Relaxed structures: amorphous Si0.6Al0.4O0.72N0.72 on 4H-SiC

The learned potential PET-MAD made the insulator by melting and quenching. DFT then relaxed each cell, the stacks only partly.

A periodic stack with two interfaces, and hydrogen caps where the channel is cut (Al20C120H24N40O42Si150), relaxed in r2SCAN:
396
Lattice="9.2284 5.328 0 -9.2284 5.328 0 0 0 46.4747" pbc="T T T"
Si 1.58 2.677 0.05
Si -3.064 5.366 0.003
Si 3.1 5.359 -0.002
Si 4.623 2.678 0.133
Si -1.572 7.994 0.094
C -7.669 4.442 0.513
C -3.049 1.809 0.616
C 0.028 1.755 0.62
C -1.529 4.448 0.584
C -4.605 4.474 0.578
C 4.656 4.474 0.582
C 7.705 4.452 0.61
C -0.015 7.101 0.62
C 3.083 7.133 0.64
C 1.567 4.458 0.67
C -6.134 7.111 0.668
C -3.079 7.115 0.707
Si -3.068 1.781 2.499
Si 0.004 1.763 2.501
Si -7.686 4.44 2.461
Si -4.616 4.445 2.488
Si -1.537 4.437 2.5
Si 1.545 4.446 2.525
Si 7.692 4.448 2.504
Si 4.624 4.453 2.504
Si -6.153 7.101 2.532
Si 0 7.099 2.511
Si 3.073 7.112 2.504
Si -3.076 7.103 2.559
C -1.538 0.888 3.142
C 1.538 0.888 3.142
C -6.152 3.552 3.142
C -3.076 3.552 3.142
C 0 3.552 3.142
C 3.076 3.552 3.142
C 6.152 3.552 3.142
C -4.614 6.216 3.142
C -1.538 6.216 3.142
C 1.538 6.216 3.142
C 4.614 6.216 3.142
C 0 8.88 3.142
Si -1.538 0.888 5.036
Si 1.538 0.888 5.036
Si -6.152 3.552 5.036
Si -3.076 3.552 5.036
Si 0 3.552 5.036
Si 3.076 3.552 5.036
Si 6.152 3.552 5.036
Si -4.614 6.216 5.036
Si -1.538 6.216 5.036
Si 1.538 6.216 5.036
Si 4.614 6.216 5.036
Si 0 8.88 5.036
C -3.076 1.776 5.666
C 0 1.776 5.666
C 3.076 1.776 5.666
C -7.69 4.44 5.666
C -4.614 4.44 5.666
C -1.538 4.44 5.666
C 1.538 4.44 5.666
C 4.614 4.44 5.666
C 7.69 4.44 5.666
C -3.076 7.104 5.666
C 0 7.104 5.666
C 3.076 7.104 5.666
Si -3.076 1.776 7.554
Si 0 1.776 7.554
Si 3.076 1.776 7.554
Si -7.69 4.44 7.554
Si -4.614 4.44 7.554
Si -1.538 4.44 7.554
Si 1.538 4.44 7.554
Si 4.614 4.44 7.554
Si 7.69 4.44 7.554
Si -3.076 7.104 7.554
Si 0 7.104 7.554
Si 3.076 7.104 7.554
C 0 0 8.178
C -4.614 2.664 8.178
C -1.538 2.664 8.178
C 1.538 2.664 8.178
C 4.614 2.664 8.178
C -6.152 5.328 8.178
C -3.076 5.328 8.178
C 0 5.328 8.178
C 3.076 5.328 8.178
C 6.152 5.328 8.178
C -1.538 7.992 8.178
C 1.538 7.992 8.178
Si 0 0 10.071
Si -4.614 2.664 10.071
Si -1.538 2.664 10.071
Si 1.538 2.664 10.071
Si 4.614 2.664 10.071
Si -6.152 5.328 10.071
Si -3.076 5.328 10.071
Si 0 5.328 10.071
Si 3.076 5.328 10.071
Si 6.152 5.328 10.071
Si -1.538 7.992 10.071
Si 1.538 7.992 10.071
C -3.076 1.776 10.702
C 0 1.776 10.702
C 3.076 1.776 10.702
C -7.69 4.44 10.702
C -4.614 4.44 10.702
C -1.538 4.44 10.702
C 1.538 4.44 10.702
C 4.614 4.44 10.702
C 7.69 4.44 10.702
C -3.076 7.104 10.702
C 0 7.104 10.702
C 3.076 7.104 10.702
H -3.076 1.776 11.772
H 0 1.776 11.772
H 3.076 1.776 11.772
H -7.69 4.44 11.772
H -4.614 4.44 11.772
H -1.538 4.44 11.772
H 1.538 4.44 11.772
H 4.614 4.44 11.772
H 7.69 4.44 11.772
H -3.076 7.104 11.772
H 0 7.104 11.772
H 3.076 7.104 11.772
H -3.076 1.776 15.632
H 0 1.776 15.632
H 3.076 1.776 15.632
H -7.69 4.44 15.632
H -4.614 4.44 15.632
H -1.538 4.44 15.632
H 1.538 4.44 15.632
H 4.614 4.44 15.632
H 7.69 4.44 15.632
H -3.076 7.104 15.632
H 0 7.104 15.632
H 3.076 7.104 15.632
C -3.076 1.776 16.702
C 0 1.776 16.702
C 3.076 1.776 16.702
C -7.69 4.44 16.702
C -4.614 4.44 16.702
C -1.538 4.44 16.702
C 1.538 4.44 16.702
C 4.614 4.44 16.702
C 7.69 4.44 16.702
C -3.076 7.104 16.702
C 0 7.104 16.702
C 3.076 7.104 16.702
Si 0 0 17.333
Si -4.614 2.664 17.333
Si -1.538 2.664 17.333
Si 1.538 2.664 17.333
Si 4.614 2.664 17.333
Si -6.152 5.328 17.333
Si -3.076 5.328 17.333
Si 0 5.328 17.333
Si 3.076 5.328 17.333
Si 6.152 5.328 17.333
Si -1.538 7.992 17.333
Si 1.538 7.992 17.333
C 0 0 19.227
C -4.614 2.664 19.227
C -1.538 2.664 19.227
C 1.538 2.664 19.227
C 4.614 2.664 19.227
C -6.152 5.328 19.227
C -3.076 5.328 19.227
C 0 5.328 19.227
C 3.076 5.328 19.227
C 6.152 5.328 19.227
C -1.538 7.992 19.227
C 1.538 7.992 19.227
Si -3.076 1.776 19.85
Si 0 1.776 19.85
Si 3.076 1.776 19.85
Si -7.69 4.44 19.85
Si -4.614 4.44 19.85
Si -1.538 4.44 19.85
Si 1.538 4.44 19.85
Si 4.614 4.44 19.85
Si 7.69 4.44 19.85
Si -3.076 7.104 19.85
Si 0 7.104 19.85
Si 3.076 7.104 19.85
C -3.076 1.776 21.738
C 0 1.776 21.738
C 3.076 1.776 21.738
C -7.69 4.44 21.738
C -4.614 4.44 21.738
C -1.538 4.44 21.738
C 1.538 4.44 21.738
C 4.614 4.44 21.738
C 7.69 4.44 21.738
C -3.076 7.104 21.738
C 0 7.104 21.738
C 3.076 7.104 21.738
Si -1.538 0.888 22.369
Si 1.538 0.888 22.369
Si -6.152 3.552 22.369
Si -3.076 3.552 22.369
Si 0 3.552 22.369
Si 3.076 3.552 22.369
Si 6.152 3.552 22.369
Si -4.614 6.216 22.369
Si -1.538 6.216 22.369
Si 1.538 6.216 22.369
Si 4.614 6.216 22.369
Si 0 8.88 22.369
C -1.538 0.888 24.262
C 1.538 0.888 24.262
C -6.152 3.552 24.262
C -3.076 3.552 24.262
C 0 3.552 24.262
C 3.076 3.552 24.262
C 6.152 3.552 24.262
C -4.614 6.216 24.262
C -1.538 6.216 24.262
C 1.538 6.216 24.262
C 4.614 6.216 24.262
C 0 8.88 24.262
Si 0.001 1.781 24.939
Si -4.614 4.442 24.862
Si -1.538 4.429 24.891
Si 1.54 4.437 24.921
Si 4.615 4.431 24.881
Si 7.681 4.437 24.877
Si -6.155 7.093 24.884
Si -3.074 7.099 24.852
Si -0.002 7.093 24.908
Si 3.062 7.104 24.874
Si 6.153 7.102 24.915
Si 1.536 9.767 24.886
C -4.62 4.428 26.736
C -3.081 7.073 26.685
C -1.546 4.398 26.762
C 4.599 4.4 26.755
C 7.667 4.43 26.754
C -6.16 7.059 26.767
C -0.017 7.068 26.829
C 3.029 7.106 26.757
C 1.524 9.759 26.787
C 0.001 1.774 26.925
C 1.546 4.432 26.856
C 6.126 7.084 26.871
Si -3.068 5.314 27.339
Si 4.55 7.995 27.3
Si -6.144 5.294 27.379
Si -0.043 5.278 27.446
Si 3.111 5.338 27.392
Si 6.108 5.266 27.428
Si -4.612 7.929 27.355
Si -1.586 7.954 27.372
Si 1.498 7.984 27.435
Si -0.027 10.611 27.373
Si 1.612 2.648 27.49
Si -1.567 2.679 27.557
O -4.543 7.76 28.949
O -4.81 2.779 28.995
O -3.065 5.415 28.952
O 3.398 5.53 28.983
O 1.895 2.633 29.098
O -6.092 5.098 29.055
O -0.194 5.124 29.074
N -1.747 8.03 29.077
O 1.524 8.144 29.078
O -0.199 10.3 29.051
N 6.114 5.146 29.205
N -1.677 2.828 29.316
Al -3.168 6.994 29.683
Si -1.698 9.602 29.708
Si -5.633 3.883 30.015
Al -3.307 2.376 30.126
Si -0.664 3.992 30.183
Si 4.509 5.215 30.16
Al 0.732 9.166 30.286
Si 2.287 3.021 30.659
O -4.248 3.936 30.911
N 3.75 3.911 30.978
N 0.803 3.761 31.097
N 5.022 6.503 31.16
O 2.377 9.137 31.203
N -0.917 9.429 31.215
O -3.313 6.582 31.388
O 2.259 1.67 31.636
N -1.483 4.296 31.725
Al -3.174 4.88 31.898
Si -0.022 3.901 32.587
Al 4.177 4.002 32.751
Si -1.498 9.104 32.795
O 5.968 3.524 32.922
Al 4.827 6.915 32.949
Al -2.964 7.054 33.074
Al 2.543 9.154 33.124
Si 1.767 1.793 33.25
N -1.234 7.469 33.286
O -5.02 3.275 33.416
O -2.733 1.912 33.521
N 0.041 2.377 33.482
O 0.765 5.289 33.473
O -3.546 5.433 33.586
N 3.781 5.596 33.575
N 2.699 3.211 33.703
N 8.317 4.992 33.824
N -7.348 5.461 33.8
Si -1.313 1.358 34.084
Si 0.095 6.864 34.132
N 1.171 8.25 34.073
Si 2.448 4.85 34.262
Si 0.611 9.865 34.567
Al -3.967 4.088 34.79
O -0.495 6.197 35.49
O -1.511 1.296 35.706
N 2.253 5.432 35.832
N -2.692 4.522 36.131
N -4.873 3.158 36.176
O 0.46 10.021 36.168
Al 3.623 6.633 36.534
Si -1.249 5.301 36.637
O 2.147 2.828 36.672
O 5.236 5.911 36.731
Si 1.673 4.357 37.025
Si 6.79 6.207 36.999
O -6.278 5.737 37.076
Si -3.518 3.515 37.26
Al -6.176 4.025 37.431
N -0.065 4.136 37.353
Si 2.281 1.664 37.781
O -1.678 6.338 37.78
O 2.671 7.542 37.759
Si 0.127 10.253 37.764
N -2.315 2.393 37.879
N 7.598 4.924 37.931
O 0.452 1.377 38.005
Si -0.658 2.761 38.296
O 2.632 4.776 38.265
O -4.53 4.044 38.558
N 1.358 9.459 38.584
O 5.051 3.937 38.856
Si 1.858 7.916 39.206
N 2.863 2.236 39.262
Si 3.482 3.841 39.313
Si 6.575 4.336 39.264
Al -1.034 6.826 39.264
N 0.705 6.863 39.723
O -2.007 8.266 39.88
N -0.698 2.969 40.05
Si -4.848 3.821 40.279
O 6.469 5.535 40.318
N 3.211 7.891 40.338
Si -1.835 4.166 40.664
N 3.107 4.565 40.791
O -5.434 5.218 40.786
N -1.472 5.763 40.795
N -3.277 3.337 40.881
Al -6.474 6.596 40.867
O 1.01 1.002 41.099
Al 3.241 6.342 41.347
Al 6.198 6.843 41.385
Si -0.079 2.091 41.458
Al 0.313 6.588 41.498
Al -2.126 7.498 41.632
Si 2.088 4.027 42.03
O -1.424 1.397 42.345
O 2.867 2.483 42.34
O 4.736 6.513 42.331
N -0.511 7.932 42.335
N 0.439 3.425 42.417
N 1.755 5.802 42.469
N -3.552 7.311 42.596
Al -0.173 8.664 43.926
Si -1.438 0.955 44.122
Al 3.105 1.906 44.065
Al 4.653 6.394 44.119
Si -3.151 7.149 44.147
Si 0.241 3.467 44.178
Si 1.593 6.135 44.19
N 6.279 5.656 44.647
N -0.223 10.489 44.59
N -1.182 2.588 44.703
N 0.239 5.128 44.728
N 3.115 5.53 44.748
N 1.284 7.751 44.699
N 1.645 2.72 44.807
O -6.094 5.628 44.758
O 4.624 7.976 44.842
O -3.021 5.673 44.864
O -4.552 7.853 44.92
O -1.788 7.976 44.874
Si -6.129 5.367 46.367
Si 6.207 5.382 46.398
Si 1.536 7.971 46.404
Si 0.015 10.635 46.353
Si -4.605 2.703 46.453
Si -1.489 2.67 46.457
Si 0.028 5.312 46.47

A periodic stack with two interfaces, and hydrogen caps where the channel is cut (Al20C120H24N40O42Si150), relaxed in r2SCAN:
396
Lattice="9.2284 5.328 0 -9.2284 5.328 0 0 0 45.1826" pbc="T T T"
Si -1.583 2.571 0.006
Si -6.149 5.33 0.125
Si -3.115 5.323 0.086
Si -0.043 5.273 0.053
Si 6.119 5.277 0.059
C -0.031 1.758 0.623
C -4.626 4.388 0.619
C -1.584 4.394 0.612
C 1.48 4.394 0.641
C 4.529 4.436 0.561
C -3.078 7.106 0.598
C 0.006 7.076 0.571
C 3.037 7.108 0.586
C -1.541 9.732 0.597
C 3.052 1.761 0.674
C -7.707 4.449 0.661
C 6.121 7.065 0.662
Si -0.004 1.771 2.506
Si 3.069 1.777 2.526
Si -7.696 4.443 2.531
Si -4.616 4.425 2.521
Si -1.544 4.427 2.525
Si 1.533 4.43 2.515
Si 4.591 4.439 2.481
Si -3.076 7.111 2.499
Si 0.007 7.1 2.495
Si 3.071 7.104 2.492
Si 6.146 7.1 2.526
Si -1.534 9.76 2.496
C -1.538 0.888 3.142
C 1.538 0.888 3.142
C -6.152 3.552 3.142
C -3.076 3.552 3.142
C 0 3.552 3.142
C 3.076 3.552 3.142
C 6.152 3.552 3.142
C -4.614 6.216 3.142
C -1.538 6.216 3.142
C 1.538 6.216 3.142
C 4.614 6.216 3.142
C 0 8.88 3.142
Si -1.538 0.888 5.036
Si 1.538 0.888 5.036
Si -6.152 3.552 5.036
Si -3.076 3.552 5.036
Si 0 3.552 5.036
Si 3.076 3.552 5.036
Si 6.152 3.552 5.036
Si -4.614 6.216 5.036
Si -1.538 6.216 5.036
Si 1.538 6.216 5.036
Si 4.614 6.216 5.036
Si 0 8.88 5.036
C -3.076 1.776 5.666
C 0 1.776 5.666
C 3.076 1.776 5.666
C -7.69 4.44 5.666
C -4.614 4.44 5.666
C -1.538 4.44 5.666
C 1.538 4.44 5.666
C 4.614 4.44 5.666
C 7.69 4.44 5.666
C -3.076 7.104 5.666
C 0 7.104 5.666
C 3.076 7.104 5.666
Si -3.076 1.776 7.554
Si 0 1.776 7.554
Si 3.076 1.776 7.554
Si -7.69 4.44 7.554
Si -4.614 4.44 7.554
Si -1.538 4.44 7.554
Si 1.538 4.44 7.554
Si 4.614 4.44 7.554
Si 7.69 4.44 7.554
Si -3.076 7.104 7.554
Si 0 7.104 7.554
Si 3.076 7.104 7.554
C 0 0 8.178
C -4.614 2.664 8.178
C -1.538 2.664 8.178
C 1.538 2.664 8.178
C 4.614 2.664 8.178
C -6.152 5.328 8.178
C -3.076 5.328 8.178
C 0 5.328 8.178
C 3.076 5.328 8.178
C 6.152 5.328 8.178
C -1.538 7.992 8.178
C 1.538 7.992 8.178
Si 0 0 10.071
Si -4.614 2.664 10.071
Si -1.538 2.664 10.071
Si 1.538 2.664 10.071
Si 4.614 2.664 10.071
Si -6.152 5.328 10.071
Si -3.076 5.328 10.071
Si 0 5.328 10.071
Si 3.076 5.328 10.071
Si 6.152 5.328 10.071
Si -1.538 7.992 10.071
Si 1.538 7.992 10.071
C -3.076 1.776 10.702
C 0 1.776 10.702
C 3.076 1.776 10.702
C -7.69 4.44 10.702
C -4.614 4.44 10.702
C -1.538 4.44 10.702
C 1.538 4.44 10.702
C 4.614 4.44 10.702
C 7.69 4.44 10.702
C -3.076 7.104 10.702
C 0 7.104 10.702
C 3.076 7.104 10.702
H -3.076 1.776 11.772
H 0 1.776 11.772
H 3.076 1.776 11.772
H -7.69 4.44 11.772
H -4.614 4.44 11.772
H -1.538 4.44 11.772
H 1.538 4.44 11.772
H 4.614 4.44 11.772
H 7.69 4.44 11.772
H -3.076 7.104 11.772
H 0 7.104 11.772
H 3.076 7.104 11.772
H -3.076 1.776 15.632
H 0 1.776 15.632
H 3.076 1.776 15.632
H -7.69 4.44 15.632
H -4.614 4.44 15.632
H -1.538 4.44 15.632
H 1.538 4.44 15.632
H 4.614 4.44 15.632
H 7.69 4.44 15.632
H -3.076 7.104 15.632
H 0 7.104 15.632
H 3.076 7.104 15.632
C -3.076 1.776 16.702
C 0 1.776 16.702
C 3.076 1.776 16.702
C -7.69 4.44 16.702
C -4.614 4.44 16.702
C -1.538 4.44 16.702
C 1.538 4.44 16.702
C 4.614 4.44 16.702
C 7.69 4.44 16.702
C -3.076 7.104 16.702
C 0 7.104 16.702
C 3.076 7.104 16.702
Si 0 0 17.333
Si -4.614 2.664 17.333
Si -1.538 2.664 17.333
Si 1.538 2.664 17.333
Si 4.614 2.664 17.333
Si -6.152 5.328 17.333
Si -3.076 5.328 17.333
Si 0 5.328 17.333
Si 3.076 5.328 17.333
Si 6.152 5.328 17.333
Si -1.538 7.992 17.333
Si 1.538 7.992 17.333
C 0 0 19.227
C -4.614 2.664 19.227
C -1.538 2.664 19.227
C 1.538 2.664 19.227
C 4.614 2.664 19.227
C -6.152 5.328 19.227
C -3.076 5.328 19.227
C 0 5.328 19.227
C 3.076 5.328 19.227
C 6.152 5.328 19.227
C -1.538 7.992 19.227
C 1.538 7.992 19.227
Si -3.076 1.776 19.85
Si 0 1.776 19.85
Si 3.076 1.776 19.85
Si -7.69 4.44 19.85
Si -4.614 4.44 19.85
Si -1.538 4.44 19.85
Si 1.538 4.44 19.85
Si 4.614 4.44 19.85
Si 7.69 4.44 19.85
Si -3.076 7.104 19.85
Si 0 7.104 19.85
Si 3.076 7.104 19.85
C -3.076 1.776 21.738
C 0 1.776 21.738
C 3.076 1.776 21.738
C -7.69 4.44 21.738
C -4.614 4.44 21.738
C -1.538 4.44 21.738
C 1.538 4.44 21.738
C 4.614 4.44 21.738
C 7.69 4.44 21.738
C -3.076 7.104 21.738
C 0 7.104 21.738
C 3.076 7.104 21.738
Si -1.538 0.888 22.369
Si 1.538 0.888 22.369
Si -6.152 3.552 22.369
Si -3.076 3.552 22.369
Si 0 3.552 22.369
Si 3.076 3.552 22.369
Si 6.152 3.552 22.369
Si -4.614 6.216 22.369
Si -1.538 6.216 22.369
Si 1.538 6.216 22.369
Si 4.614 6.216 22.369
Si 0 8.88 22.369
C -1.538 0.888 24.262
C 1.538 0.888 24.262
C -6.152 3.552 24.262
C -3.076 3.552 24.262
C 0 3.552 24.262
C 3.076 3.552 24.262
C 6.152 3.552 24.262
C -4.614 6.216 24.262
C -1.538 6.216 24.262
C 1.538 6.216 24.262
C 4.614 6.216 24.262
C 0 8.88 24.262
Si 0.012 1.795 24.902
Si 3.072 1.793 24.899
Si -7.674 4.442 24.91
Si -4.612 4.435 24.859
Si -1.529 4.441 24.855
Si 1.544 4.435 24.948
Si 4.624 4.452 24.913
Si -3.062 7.114 24.869
Si 0.001 7.095 24.899
Si 3.073 7.091 24.904
Si 6.15 7.103 24.878
Si -1.545 9.762 24.892
C -4.587 4.437 26.715
C -1.505 4.45 26.707
C -3.019 7.134 26.732
C -3.078 1.794 26.756
C 0.029 1.832 26.795
C 3.102 1.843 26.778
C -7.63 4.458 26.834
C 4.668 4.489 26.832
C 0.024 7.082 26.8
C 3.074 7.072 26.806
C -1.518 9.764 26.782
C 1.565 4.431 26.937
Si 0.023 0.041 27.331
Si -3.038 5.345 27.266
Si -1.555 2.699 27.359
Si -0.014 5.301 27.448
Si -6.048 5.406 27.366
Si 6.231 5.389 27.446
Si -4.531 8.035 27.386
Si -1.469 7.995 27.44
Si 1.553 7.97 27.424
Si 4.582 8.007 27.368
Si 3.124 5.299 27.544
Si 1.579 2.636 27.584
O -0.092 0.167 28.886
O -5.617 5.695 28.917
N -2.98 5.446 28.976
N -1.895 2.877 29.062
O -0.301 5.115 29.107
N 4.479 7.889 29.113
N -4.264 8.016 29.089
O -1.178 8.016 29.109
O 3.328 5.08 29.219
N 1.549 7.788 29.158
O 1.663 2.55 29.269
N 6.293 5.606 29.273
Si -4.268 6.391 29.581
Si -3.236 1.988 29.722
Si -1.758 4.503 29.685
Al 5.027 4.3 29.952
Si 3.015 8.013 30.07
Si 0.127 8.059 30.108
Al 8.162 5.556 30.286
O -6.425 4.173 30.706
Si 1.491 2.255 30.914
O 0.142 9.478 30.867
O 0.072 1.436 31.126
Al 2.858 5.131 31.062
O -4.34 6.118 31.155
O -3.12 2.291 31.299
N -1.804 4.6 31.385
N 2.966 6.961 31.394
O 0.063 7.059 31.47
N 4.423 4.42 31.62
N 1.427 3.93 31.692
Si -5.58 5.205 31.68
O 7.411 5.306 31.83
Al -0.219 5.32 31.905
N -6.853 6.365 31.887
Al -8.367 5.321 32.049
Si -2.996 3.657 32.246
N -4.712 3.916 32.514
Si 3.79 7.619 32.766
Si 4.946 4.783 33.184
Si 7.737 4.899 33.343
Al 0.738 7.617 33.303
O 4.765 6.475 33.377
O -0.099 2.786 33.52
Si 1.082 3.879 33.485
N 0.227 9.665 33.533
N 0.522 5.53 33.606
N 6.431 3.969 33.741
O -2.506 3.397 33.754
O 2.562 7.882 33.847
O 7.615 6.232 34.317
Si -1.378 2.503 34.485
N 4.208 4.189 34.589
O 1.791 3.533 34.867
N 0.052 7.631 35.041
Si 5.717 3.682 35.308
Si 0.442 9.246 35.341
Si 0.551 6.051 35.367
Si 2.937 4.423 35.652
Al 3.007 7.678 35.788
N 2.211 5.982 35.872
O -3.314 7.514 35.873
O 1.94 9.146 36.115
N -1.377 2.582 36.172
O -0.494 5.163 36.215
O -0.265 10.353 36.21
N 6.113 4.898 36.437
Al 7.568 6.064 36.503
O -4.69 2.744 36.574
O 3.419 3.636 36.968
Si -1.293 4.025 37.077
O -6.835 6.534 37.083
O -2.877 4.804 37.189
Al -2.992 6.895 37.478
Al -7.124 4.917 37.604
Si 3.213 2.291 37.921
Si -4.224 3.671 37.866
Si 6.276 4.543 38.063
N -2.005 8.483 38.24
O 7.169 5.937 38.425
N -5.679 4.253 38.506
N -4.5 7.085 38.51
N -0.655 3.899 38.683
O -8.452 4.963 38.757
O 4.942 4.637 39.119
O 0.512 7.437 39.051
N 2.367 3.018 39.221
N -3.19 3.251 39.206
O 2.436 5.749 39.27
Si -1.076 7.775 39.407
N -2.12 6.257 39.481
Si -1.992 4.49 39.615
Si 3.264 4.395 39.682
Al -2.22 1.71 39.835
Al 0.625 3.063 39.783
Si -3.772 6.83 40.031
Si 1.676 6.912 40.076
Al -5.773 4.41 40.307
Si -8.8 5.194 40.278
N -0.245 1.47 40.63
O -0.574 8.99 40.741
O 2.93 7.819 40.816
O -3.243 8.13 40.904
Al 5.467 4.491 41.002
N -4.577 5.677 41.02
O -1.768 4.171 41.183
N -7.393 4.92 41.227
N 6.176 6.196 41.223
O 0.867 3.959 41.344
N 3.686 4.385 41.296
N 0.766 6.587 41.516
Al -0.068 8.068 42.305
Si 1.009 5.166 42.393
Al 0.054 1.806 42.549
Al 2.99 7.193 42.568
Al 3.06 3.437 42.682
Al -4.56 6.183 42.725
Al -1.844 4.278 42.839
Si 6.093 6.782 42.78
Si -7.52 4.728 42.879
N -1.695 2.481 43.388
N 1.502 2.661 43.421
N -8.971 5.427 43.431
N 2.448 5.468 43.398
N 4.659 7.617 43.366
N 1.626 8.361 43.388
O -0.289 5.076 43.517
N -4.773 7.829 43.459
O -1.331 7.907 43.481
O -6.074 5.282 43.593
O -3.144 5.277 43.572
O 6.194 5.368 43.625
Si -0.005 0.003 45.143
Si 1.512 2.616 45.12
Si 2.916 5.344 45.109
Si 4.605 7.905 45.097
Si -4.658 7.964 45.129
Si -1.526 7.968 45.094
Si 1.529 8.045 45.149
